Relaxed structures from a DFT study of these cases:
- bulk wurtzite Al0.67Sc0.33N; ordered alloy with zigzag chains of the rarer cation, stress-free
- bulk fluorite-type NiSi2; stress-free
- a shorted capacitor of wurtzite Al0.67Sc0.33N (0001) between Si-ended NiSi2(111) electrodes; 8 cation planes thick, ordered alloy with zigzag chains of the rarer cation, fluorite-type NiSi2 strained to fit the film, abrupt single-domain model

They can include metastable forms, forms that only their symmetry keeps from distorting, and reference structures, such as a clean host or a free molecule. Many lattices were held, and may come from another functional. Learned potentials proposed many of the starting structures, and made any amorphous part.

A periodic stack of film and electrode (48 Al, 71 N, 21 Ni, 24 Sc and 42 Si atoms), relaxed in r2SCAN+rVV10 with its third lattice vector free:
206
Lattice="0 9.8101 0 -8.4546 4.9051 0 -2.8911 2.9214 30.1574" pbc="T T T"
Al -5.381 6.549 0.008
N -6.382 4.993 0.083
Al -5.827 13.058 0.171
N -2.734 1.798 1.719
N -5.342 6.852 1.84
N -8.268 7.999 1.751
N -2.621 8.127 1.764
N -5.799 9.893 1.824
N -8.289 11.777 1.865
N -2.877 4.919 1.968
N -5.485 12.974 1.991
N -8.553 14.85 2.057
Sc -0.754 5.006 2.181
Sc -6.413 5.035 2.295
Sc -3.717 9.837 2.317
Al -0.941 1.765 2.429
Al -3.603 6.642 2.417
Al -6.503 8.201 2.387
Al -0.872 8.277 2.446
Al -3.7 3.27 2.453
Al -6.542 11.543 2.463
N -0.989 1.888 4.294
N -3.753 3.182 4.323
N -3.721 6.753 4.299
N -6.579 8.106 4.272
N -0.947 8.134 4.324
N -6.58 11.617 4.343
N -6.345 4.988 4.539
N -0.702 4.987 4.461
N -3.567 9.875 4.453
Sc -2.767 4.962 4.799
Sc -8.431 14.823 4.793
Al -5.518 6.664 4.89
Al -8.369 8.222 4.883
Al -2.723 8.214 4.917
Sc -5.638 9.866 4.9
Al -2.746 11.547 4.923
Al -8.374 11.565 4.898
Al -5.545 13.101 4.888
N -2.657 1.833 6.798
N -5.452 6.782 6.775
N -8.282 8.102 6.772
N -2.654 8.123 6.794
N -8.294 11.669 6.789
N -5.465 13 6.782
N -2.873 4.977 6.977
N -5.7 9.883 7.024
N -8.515 14.8 6.973
Sc -6.422 4.985 7.256
Sc -0.789 4.98 7.303
Al -0.871 1.756 7.385
Al -3.689 3.295 7.383
Al -3.679 6.662 7.384
Al -6.511 8.195 7.401
Al -0.87 8.217 7.381
Sc -3.613 9.881 7.364
Al -6.515 11.574 7.393
N -0.952 1.86 9.266
N -3.764 3.195 9.265
N -3.757 6.764 9.265
N -6.585 8.101 9.274
N -0.95 8.116 9.264
N -6.587 11.666 9.27
N -6.345 4.984 9.453
N -9.168 9.887 9.475
N -3.545 9.886 9.519
Sc -2.809 4.977 9.784
Sc -5.643 9.887 9.812
Sc -8.435 14.798 9.777
Al -5.535 6.663 9.864
Al -8.361 8.198 9.874
Al -2.719 8.197 9.888
Al -8.365 11.581 9.864
Al -2.723 11.576 9.889
Al -5.543 13.109 9.859
N -5.449 6.77 11.739
N -8.272 8.096 11.746
N -8.284 11.689 11.736
N -5.466 12.997 11.735
N -2.639 8.097 11.765
N -2.645 11.678 11.768
N -2.886 4.973 11.956
N -5.709 9.884 12.009
N -8.523 14.807 11.957
Sc -6.415 4.982 12.227
Sc -9.23 9.891 12.225
Sc -3.594 9.886 12.252
Al -3.706 3.296 12.367
Al -9.323 6.681 12.371
Al -3.685 6.658 12.366
Al -6.509 8.174 12.374
Al -6.525 11.59 12.366
Al -9.317 13.118 12.366
N -3.803 3.185 14.249
N -3.746 6.755 14.248
N -6.622 11.695 14.246
N -9.392 13.027 14.245
N -6.322 4.982 14.346
N -9.404 6.808 14.257
N -6.577 8.049 14.259
N -9.127 9.893 14.348
N -3.516 9.887 14.444
Sc -5.643 9.887 14.619
Sc -2.757 4.952 14.692
Sc -8.395 14.828 14.696
Al -2.708 8.2 14.826
Al -2.727 11.582 14.831
Al -5.519 6.608 14.862
Al -8.348 8.248 14.864
Al -8.396 11.561 14.857
Al -5.587 13.132 14.856
N -2.64 8.112 16.726
N -5.723 9.863 16.729
N -2.688 11.688 16.731
N -2.863 4.901 16.792
N -5.412 6.679 16.771
N -8.252 8.175 16.766
N -8.383 11.675 16.76
N -5.589 13.007 16.757
N -8.512 14.895 16.813
Sc -3.675 9.886 17.07
Al -3.761 3.326 17.269
Al -3.574 6.572 17.281
Al -9.339 6.735 17.28
Al -6.44 8.204 17.254
Al -6.584 11.462 17.26
Al -9.309 13.223 17.268
Sc -6.497 4.982 17.549
Sc -9.308 9.887 17.508
Si -7.238 10.603 19.64
Si -2.479 6.385 19.662
Si -6.135 7.102 19.723
Si -9.688 7.711 19.683
Si -4.73 13.355 19.71
Si -8.493 14.003 19.727
Si -3.666 9.866 19.799
Ni -4.494 5.67 20.526
Ni -9.274 9.862 20.451
Ni -6.797 12.708 20.499
Ni -8.084 6.29 20.567
Ni -2.023 8.451 20.563
Ni -5.717 9.158 20.566
Ni -3.209 11.956 20.643
Si -4.066 7.769 21.22
Si -8.83 11.951 21.211
Si -2.83 4.281 21.25
Si -6.455 4.959 21.341
Si -7.72 8.418 21.279
Si -5.253 11.254 21.251
Si -10.082 15.444 21.334
Si -4.455 5.63 22.824
Si -5.712 9.141 22.832
Si -9.275 9.85 22.777
Si -6.85 12.68 22.809
Si -10.493 13.376 22.829
Si -8.089 6.329 22.864
Si -3.23 11.947 22.89
Ni -4.07 7.752 23.525
Ni -8.875 11.969 23.54
Ni -2.809 4.237 23.62
Ni -5.274 11.24 23.583
Ni -6.46 4.956 23.694
Ni -7.718 8.421 23.67
Ni -10.087 15.45 23.732
Si -2.452 6.358 24.362
Si -3.679 9.832 24.438
Si -7.3 10.547 24.422
Si -4.83 13.332 24.443
Si -6.062 7.067 24.5
Si -8.461 14.048 24.511
Si -9.689 7.729 24.627
Si -4.059 7.748 25.868
Si -8.921 11.98 25.902
Si -5.297 11.227 25.973
Si -2.79 4.216 26.07
Si -6.41 4.946 26.068
Si -7.704 8.447 26.138
Si -10.096 15.449 26.144
Ni -10.944 11.291 26.593
Ni -3.738 9.782 26.698
Ni -7.348 10.627 26.66
Ni -4.809 13.29 26.682
Ni -5.97 7.098 26.789
Ni -8.427 14.002 26.817
Ni -9.682 7.713 27.004
Si -10.531 13.36 27.514
Si -4.346 5.542 27.622
Si -5.885 9.274 27.7
Si -9.363 10.141 27.69
Si -3.397 11.738 27.734
Si -6.731 12.628 27.69
Si -7.779 6.203 27.773
N -4.157 5.168 29.357
N -7.128 5.89 29.422
N -6.398 9.502 29.45
N -9.467 10.756 29.39
N -3.72 11.3 29.473
N -6.539 12.677 29.522
Sc -8.685 12.837 29.804
Sc -5.568 7.607 29.934
Al -5.85 14.419 30.006
N -3.536 7.999 30.056
Sc -11.23 8.22 30.077
Al -5.533 11.108 30.058
Al -11.263 11.21 30.054
Al -11.207 14.614 30.117
